Relaxed structures from a DFT study of the C54 TiSi2(001) / 4 atomic planes of bcc Ta(110) / bcc Mo(110) junction

They can include metastable forms and reference structures, such as a clean host or a free molecule. Learned potentials proposed many of the starting structures, and made any amorphous part.

One of the parted halves (Mo80), relaxed in r2SCAN with the first 32 atoms held:
80
Lattice="8.2921 0 0 0.398 13.9583 0 0 0 43" pbc="T T F"
Mo 0.385 0.87 33.309
Mo 5.592 1.742 33.309
Mo 2.507 2.614 33.309
Mo 7.715 3.487 33.309
Mo 4.63 4.359 33.309
Mo 1.545 5.232 33.309
Mo 6.753 6.104 33.309
Mo 3.668 6.976 33.309
Mo 0.584 7.849 33.309
Mo 5.791 8.721 33.309
Mo 2.706 9.594 33.309
Mo 7.914 10.466 33.309
Mo 4.829 11.338 33.309
Mo 1.744 12.211 33.309
Mo 6.952 13.083 33.309
Mo 3.867 13.956 33.309
Mo 1.927 0.433 35.508
Mo 7.134 1.306 35.508
Mo 4.05 2.178 35.508
Mo 0.965 3.051 35.508
Mo 6.172 3.923 35.508
Mo 3.088 4.795 35.508
Mo 8.295 5.668 35.508
Mo 5.211 6.54 35.508
Mo 2.126 7.413 35.508
Mo 7.333 8.285 35.508
Mo 4.249 9.157 35.508
Mo 1.164 10.03 35.508
Mo 6.371 10.902 35.508
Mo 3.287 11.775 35.508
Mo 8.494 12.647 35.508
Mo 5.41 13.519 35.508
Mo 1.926 0.433 26.804
Mo 7.133 1.307 26.804
Mo 4.049 2.18 26.805
Mo 0.964 3.051 26.805
Mo 6.171 3.924 26.804
Mo 3.086 4.796 26.804
Mo 8.294 5.669 26.805
Mo 5.209 6.54 26.805
Mo 2.124 7.412 26.805
Mo 7.332 8.285 26.805
Mo 4.247 9.159 26.805
Mo 1.163 10.029 26.805
Mo 6.37 10.903 26.805
Mo 3.286 11.775 26.804
Mo 8.493 12.649 26.805
Mo 5.408 13.519 26.805
Mo 0.384 0.87 28.885
Mo 5.591 1.743 28.884
Mo 2.507 2.615 28.884
Mo 7.714 3.487 28.885
Mo 4.629 4.36 28.885
Mo 1.545 5.232 28.885
Mo 6.752 6.104 28.885
Mo 3.667 6.976 28.885
Mo 0.582 7.849 28.885
Mo 5.79 8.722 28.885
Mo 2.705 9.594 28.885
Mo 7.913 10.466 28.885
Mo 4.828 11.339 28.885
Mo 1.743 12.211 28.885
Mo 6.951 13.083 28.885
Mo 3.866 13.956 28.884
Mo 1.926 0.434 31.105
Mo 7.134 1.306 31.105
Mo 4.049 2.178 31.105
Mo 0.964 3.051 31.105
Mo 6.172 3.923 31.105
Mo 3.087 4.796 31.105
Mo 8.295 5.668 31.105
Mo 5.21 6.541 31.105
Mo 2.125 7.413 31.105
Mo 7.333 8.285 31.105
Mo 4.248 9.157 31.105
Mo 1.163 10.03 31.105
Mo 6.371 10.902 31.105
Mo 3.286 11.775 31.105
Mo 8.493 12.647 31.105
Mo 5.409 13.52 31.105
